Relaxed structures from a DFT study of one V atom on free-standing pristine monolayer 1T-SnS2

They can include metastable forms and reference structures, such as a clean host or a free molecule. Learned potentials proposed many of the starting structures, and made any amorphous part.

A slab (32 S, 16 Sn and 1 V atoms, net moment 1 μB), relaxed in r2SCAN+rVV10:
49
Lattice="14.6204 0 0 -7.3102 12.6617 0 0 0 17" pbc="T T F"
S 8.245 8.806 6.743
S -4.417 12.2 6.738
S 6.26 12.216 6.758
S 0.894 2.648 6.932
S 8.207 2.645 6.894
S 4.57 2.656 6.924
S 11.879 2.655 6.901
S -0.905 5.802 6.922
S 2.732 5.81 6.937
S 6.379 5.794 6.924
S 10.055 5.791 6.902
S -2.753 8.973 6.926
S 0.921 8.962 6.926
S 4.547 8.976 6.935
S -0.901 12.137 6.907
S 2.727 12.123 6.906
Sn -6.385 11.076 7.687
Sn 2.751 1.605 8.391
Sn 6.401 1.591 8.371
Sn 10.038 1.59 8.363
Sn 13.682 1.615 8.37
Sn 8.218 4.739 8.37
Sn -2.742 4.751 8.376
Sn 0.911 4.759 8.407
Sn 4.56 4.752 8.401
Sn -0.905 7.908 8.398
Sn 2.73 7.91 8.41
Sn 6.381 7.893 8.393
Sn 10.063 7.88 8.365
Sn -2.71 11.085 8.37
Sn 0.911 11.077 8.382
Sn 4.531 11.083 8.376
S 4.578 0.505 9.839
S 8.214 0.533 9.838
S 11.893 0.526 9.825
S 6.401 3.688 9.848
S 10.044 3.698 9.835
S -2.755 6.84 9.847
S 8.253 6.863 9.836
S -0.934 3.708 9.855
S 2.748 3.712 9.871
S 4.552 6.841 9.874
S 0.918 6.857 9.879
S -0.906 10.043 9.851
S 2.717 10.03 9.861
S 0.859 0.691 9.998
S -4.383 9.905 10.007
S 6.248 9.989 9.995
V -6.369 11.072 10.262

A slab (32 S, 16 Sn and 1 V atoms, net moment 3 μB), relaxed in r2SCAN+rVV10:
49
Lattice="14.6204 0 0 -7.3102 12.6617 0 0 0 17" pbc="T T F"
S 6.394 12.392 6.822
S 0.97 2.689 7.14
S 11.819 2.688 7.14
S -0.916 5.837 7.139
S 4.713 8.693 7.08
S 8.075 8.694 7.08
S 4.581 2.627 7.196
S 8.209 2.626 7.196
S 6.394 5.678 7.235
S 2.763 5.809 7.171
S 10.026 5.809 7.17
S -2.755 9.006 7.17
S 0.924 9.006 7.171
S -4.479 12.193 7.207
S -0.915 12.156 7.194
S 2.649 12.192 7.209
V 6.393 10.338 7.566
Sn -0.916 1.654 8.54
Sn -2.75 4.787 8.604
Sn 0.919 4.787 8.604
Sn -0.916 7.93 8.606
Sn 2.766 7.923 8.608
Sn 10.023 7.923 8.606
Sn 2.769 1.627 8.651
Sn 6.395 1.586 8.706
Sn 10.02 1.627 8.651
Sn 4.55 4.691 8.688
Sn 8.239 4.691 8.688
Sn -2.7 11.105 8.657
Sn 0.869 11.105 8.658
Sn 6.394 7.652 8.785
Sn -6.181 11.237 8.856
Sn 4.351 11.236 8.861
S -0.916 3.72 10.048
S 0.896 0.664 10.147
S 11.894 0.666 10.148
S 2.709 3.689 10.127
S 10.08 3.689 10.126
S -2.747 6.89 10.072
S 0.915 6.89 10.073
S 6.396 9.777 10.065
S -0.916 10.018 10.119
S 4.559 0.54 10.153
S 8.23 0.54 10.153
S 6.395 3.662 10.178
S 4.503 6.767 10.168
S 8.287 6.767 10.168
S -4.508 10.003 10.161
S 2.675 10.002 10.163

A slab (32 S, 16 Sn and 1 V atoms, net moment 3 μB), relaxed in r2SCAN+rVV10:
49
Lattice="14.6204 0 0 -7.3102 12.6617 0 0 0 17" pbc="T T F"
S 6.395 12.416 6.533
S 0.995 2.713 6.889
S 11.794 2.713 6.889
S -0.916 5.829 6.93
S -4.556 12.171 6.908
S 2.725 12.171 6.908
S 4.592 2.644 6.972
S 8.197 2.645 6.971
S 2.768 5.826 6.996
S 10.021 5.827 6.997
S 4.641 8.829 6.972
S 8.148 8.829 6.974
S -2.756 8.951 6.952
S 0.924 8.951 6.951
S -0.916 12.123 6.983
S 6.394 5.826 7.096
Sn -0.916 1.671 8.149
Sn 4.615 11.042 8.075
Sn 8.175 11.043 8.075
Sn 2.762 1.594 8.386
Sn 6.394 1.565 8.449
Sn 10.027 1.594 8.386
Sn -2.75 4.786 8.41
Sn 0.919 4.786 8.409
Sn -0.916 7.916 8.407
Sn -2.748 11.042 8.438
Sn 0.917 11.042 8.437
Sn 4.566 4.733 8.494
Sn 8.223 4.733 8.494
Sn -4.568 7.918 8.476
Sn 2.736 7.918 8.474
Sn 6.394 7.88 8.673
S -0.916 3.658 9.781
S -4.602 10.047 9.815
S 2.771 10.047 9.814
S 4.535 0.511 9.881
S 8.255 0.51 9.881
S 2.713 3.641 9.895
S 6.394 3.641 9.944
S 10.075 3.641 9.895
S -2.723 6.86 9.902
S 0.892 6.861 9.902
S -0.915 10.013 9.895
V 6.395 11.844 9.905
S 0.817 0.702 9.975
S 11.972 0.701 9.976
S 4.488 6.79 10.001
S 8.3 6.79 10.001
S 6.394 9.719 10.467

A slab (32 S, 16 Sn and 1 V atoms, net moment 1 μB), relaxed in r2SCAN+rVV10:
49
Lattice="14.6204 0 0 -7.3102 12.6617 0 0 0 17" pbc="T T F"
S 4.627 2.674 6.304
S 8.163 2.673 6.305
S 6.395 5.736 6.305
S 0.848 2.642 6.43
S 11.941 2.642 6.43
S -0.916 5.76 6.432
S 2.726 5.812 6.396
S 10.063 5.812 6.396
S -2.782 8.992 6.432
S 0.951 8.992 6.432
S 4.532 9.023 6.43
S 8.258 9.024 6.431
S -4.6 12.078 6.43
S -0.916 12.119 6.396
S 2.768 12.079 6.43
S 6.394 12.135 6.524
Sn 2.843 1.643 7.748
Sn 6.395 1.577 7.822
Sn 9.948 1.643 7.751
Sn 4.561 4.753 7.822
Sn 8.228 4.753 7.822
Sn 6.395 7.797 7.751
Sn -0.916 1.625 7.917
Sn -2.746 4.763 7.896
Sn 0.915 4.763 7.897
Sn -4.561 7.906 7.897
Sn -0.916 7.914 7.906
Sn 2.729 7.905 7.897
Sn -6.363 11.06 7.918
Sn -2.73 11.076 7.897
Sn 0.899 11.076 7.897
Sn 4.531 11.059 7.917
S 4.606 0.538 9.318
S 8.182 0.538 9.318
S 2.767 3.723 9.317
S 6.395 3.694 9.269
S 10.022 3.724 9.318
S 4.555 6.82 9.319
S 8.235 6.82 9.319
S -0.916 3.705 9.385
S -2.784 6.835 9.377
S 0.953 6.836 9.377
S -4.561 10.019 9.385
S 2.73 10.019 9.385
S -0.916 10.072 9.377
S 0.833 0.483 9.525
S 11.955 0.483 9.525
S 6.394 10.116 9.525
V 6.394 12.135 10.696

A slab (32 S, 16 Sn and 1 V atoms, net moment 3 μB), relaxed in r2SCAN+rVV10:
49
Lattice="14.6204 0 0 -7.3102 12.6617 0 0 0 17" pbc="T T F"
S 11.826 2.681 6.838
S -0.902 5.803 6.845
S 4.52 8.869 6.833
S 8.233 8.903 6.837
S -2.737 8.983 6.845
S 0.884 8.954 6.821
S 2.629 12.145 6.833
S 1.038 2.693 6.853
S 8.25 2.651 6.928
S 2.75 5.776 6.874
S 6.419 5.822 6.927
S 10.043 5.8 6.879
S 6.182 12.013 6.935
S -4.461 12.218 6.852
S -0.935 12.159 6.873
S 4.589 2.652 6.954
Sn -0.888 1.849 8.14
Sn -6.155 10.971 8.138
Sn 4.342 10.95 8.217
Sn -2.744 4.798 8.34
Sn 0.934 4.796 8.348
Sn -4.528 7.889 8.34
Sn -0.914 7.915 8.291
Sn 2.698 7.872 8.312
Sn -2.691 11.076 8.348
Sn 0.854 11.065 8.312
Sn 6.43 1.596 8.396
Sn 10.07 1.565 8.394
Sn 4.595 4.774 8.396
Sn 8.235 4.757 8.393
Sn 6.388 7.942 8.393
Sn 2.8 1.619 8.461
V 6.667 12.291 9.434
S 8.237 0.51 9.831
S 10.087 3.702 9.829
S -0.912 3.801 9.79
S -2.726 6.87 9.803
S 0.894 6.865 9.802
S 4.559 6.882 9.83
S 8.248 6.888 9.828
S -4.477 9.975 9.79
S -0.92 10.006 9.802
S 2.63 9.961 9.765
S 11.712 0.265 9.921
S 4.638 0.502 9.86
S 6.423 3.71 9.861
S 2.752 3.769 9.861
S 6.084 10.013 9.921
S 1.134 0.657 10.179

A slab (32 S, 16 Sn and 1 V atoms, net moment 3 μB), relaxed in r2SCAN+rVV10:
49
Lattice="14.6204 0 0 -7.3102 12.6617 0 0 0 17" pbc="T T F"
S 0.981 2.734 6.832
S 11.818 2.734 6.832
S -0.911 5.84 6.821
S -2.747 8.961 6.846
S 0.925 8.961 6.846
S -4.503 12.162 6.837
S 2.682 12.162 6.837
S 4.569 2.613 6.927
S 8.23 2.613 6.927
S 2.774 5.813 6.874
S 10.024 5.813 6.874
S 4.588 8.837 6.853
S 8.211 8.837 6.853
S -0.911 12.146 6.878
S 6.4 12.384 6.935
S 6.4 5.783 6.953
Sn -6.177 10.927 8.141
Sn 4.355 10.927 8.141
Sn -0.911 1.848 8.216
Sn -2.755 4.811 8.312
Sn 0.933 4.81 8.312
Sn -4.536 7.875 8.349
Sn -0.911 7.916 8.292
Sn 2.715 7.875 8.348
Sn -2.695 11.059 8.34
Sn 0.873 11.059 8.34
Sn 2.718 1.579 8.392
Sn 6.399 1.573 8.392
Sn 10.081 1.58 8.393
Sn 4.565 4.715 8.396
Sn 8.234 4.716 8.396
Sn 6.399 7.848 8.461
V 6.399 11.826 9.434
S 4.56 0.496 9.828
S 8.239 0.496 9.828
S 2.721 3.693 9.83
S 10.078 3.693 9.83
S -0.911 3.824 9.765
S -2.725 6.876 9.803
S 0.903 6.875 9.803
S -4.475 9.971 9.791
S -0.911 10.008 9.803
S 2.653 9.972 9.791
S 0.771 0.808 9.921
S 12.027 0.807 9.921
S 6.399 3.665 9.861
S 4.514 6.814 9.861
S 8.285 6.814 9.861
S 6.399 9.772 10.179

A slab (32 S, 16 Sn and 1 V atoms, net moment 1 μB), relaxed in r2SCAN+rVV10:
49
Lattice="14.6204 0 0 -7.3102 12.6617 0 0 0 17" pbc="T T F"
S 4.571 2.682 6.248
S 11.836 2.683 6.246
S 6.377 5.81 6.245
S 10.03 5.811 6.245
S -0.913 12.182 6.246
S 2.699 12.182 6.245
S 0.893 2.656 6.298
S 8.203 2.671 6.255
S -0.93 5.838 6.275
S 2.717 5.838 6.276
S -2.776 9.011 6.294
S 0.893 8.997 6.274
S 4.561 9.01 6.293
S 8.203 9.07 6.354
S -4.648 12.136 6.357
S 6.435 12.135 6.357
Sn 2.774 1.606 7.697
Sn 6.388 1.624 7.727
Sn 10.019 1.624 7.725
Sn 13.633 1.606 7.696
Sn 0.893 4.775 7.741
Sn 4.55 4.78 7.726
Sn 8.203 4.766 7.725
Sn 11.857 4.78 7.725
Sn -0.941 7.95 7.737
Sn 6.412 7.905 7.69
Sn 9.994 7.906 7.691
Sn 2.727 7.951 7.738
V -6.417 11.112 7.689
Sn 0.893 11.114 7.724
Sn -2.745 11.165 7.693
Sn 4.531 11.164 7.693
S 0.893 0.512 9.173
S 4.582 0.58 9.213
S 8.204 0.564 9.191
S 11.824 0.58 9.211
S -0.946 3.71 9.186
S 2.732 3.71 9.187
S 6.379 3.725 9.193
S 10.028 3.725 9.191
S -2.782 6.891 9.183
S 0.893 6.892 9.204
S 4.569 6.891 9.183
S 8.203 6.853 9.208
S -4.631 10.081 9.171
S -0.943 10.075 9.182
S 2.731 10.075 9.183
S 6.418 10.081 9.169
Sn 8.202 11.11 10.755

A slab (32 S, 16 Sn and 1 V atoms, net moment 1 μB), relaxed in r2SCAN+rVV10:
49
Lattice="14.6204 0 0 -7.3102 12.6617 0 0 0 17" pbc="T T F"
V -6.394 11.145 6.737
S 8.175 8.868 7.004
S 6.206 12.21 6.999
S -4.381 12.264 6.992
S 4.545 2.692 7.146
S 8.214 2.679 7.12
S 11.857 2.691 7.128
S 6.368 5.821 7.134
S 10.046 5.817 7.123
S 2.706 12.161 7.147
S 0.921 2.674 7.158
S -0.919 5.842 7.15
S 2.719 5.836 7.159
S -2.744 9.036 7.163
S 0.895 9.003 7.164
S 4.561 9.022 7.173
S -0.915 12.152 7.153
Sn -0.94 1.641 8.609
Sn 2.739 1.649 8.627
Sn 6.393 1.625 8.6
Sn 10.028 1.624 8.594
Sn -2.761 4.781 8.597
Sn 0.898 4.794 8.626
Sn 4.557 4.782 8.614
Sn 8.209 4.775 8.586
Sn -4.571 7.928 8.603
Sn -0.921 7.942 8.628
Sn 2.716 7.943 8.635
Sn 6.363 7.922 8.618
Sn -2.718 11.11 8.634
Sn 0.899 11.118 8.625
Sn 4.515 11.111 8.631
Sn -6.403 11.127 9.312
S 4.55 0.556 10.072
S 8.216 0.573 10.078
S 11.85 0.553 10.068
S -0.94 3.743 10.074
S 2.733 3.744 10.089
S 6.394 3.735 10.07
S 10.028 3.728 10.061
S -2.757 6.876 10.073
S 0.889 6.883 10.104
S 4.56 6.878 10.089
S 8.198 6.88 10.061
S -0.914 10.059 10.098
S 2.715 10.068 10.099
S 6.243 9.987 10.241
S 0.917 0.731 10.263
S -4.431 9.999 10.252

A slab (32 S and 16 Sn atoms), relaxed in r2SCAN+rVV10:
48
Lattice="14.6204 0 0 -7.3102 12.6617 0 0 0 17" pbc="T T F"
S 0.893 2.643 6.439
S 4.531 2.648 6.387
S 11.876 2.648 6.385
S 8.203 2.671 6.361
S -0.927 5.84 6.377
S 2.714 5.84 6.379
S 6.387 5.861 6.383
S 10.02 5.862 6.384
S -2.787 9.017 6.435
S 0.893 8.994 6.377
S 4.573 9.017 6.434
S 8.203 8.99 6.436
S -4.578 12.176 6.438
S -0.962 12.165 6.385
S 2.749 12.165 6.384
S 6.366 12.175 6.439
Sn 6.377 1.617 7.832
Sn 10.03 1.617 7.83
Sn -2.756 4.785 7.837
Sn 4.542 4.784 7.838
Sn 8.203 4.78 7.829
Sn 0.893 11.106 7.836
Sn 2.712 1.581 7.903
Sn 13.694 1.581 7.903
Sn 0.893 4.779 7.855
Sn -0.938 7.948 7.851
Sn 2.725 7.949 7.852
Sn 6.403 7.971 7.897
Sn 10.003 7.972 7.898
Sn -2.797 11.125 7.9
Sn 4.584 11.123 7.899
S 8.204 0.567 9.29
S -0.954 3.74 9.311
S 2.739 3.74 9.312
S 6.381 3.724 9.292
S 10.025 3.723 9.29
S -2.759 6.869 9.308
S 0.893 6.892 9.312
S 4.546 6.87 9.308
S 8.203 6.87 9.348
S -0.913 10.066 9.307
S 2.7 10.066 9.308
S 4.568 0.571 9.353
S 11.839 0.572 9.351
S 0.893 0.778 9.504
S -4.4 9.947 9.502
S 6.187 9.947 9.5
Sn 8.202 11.11 10.639
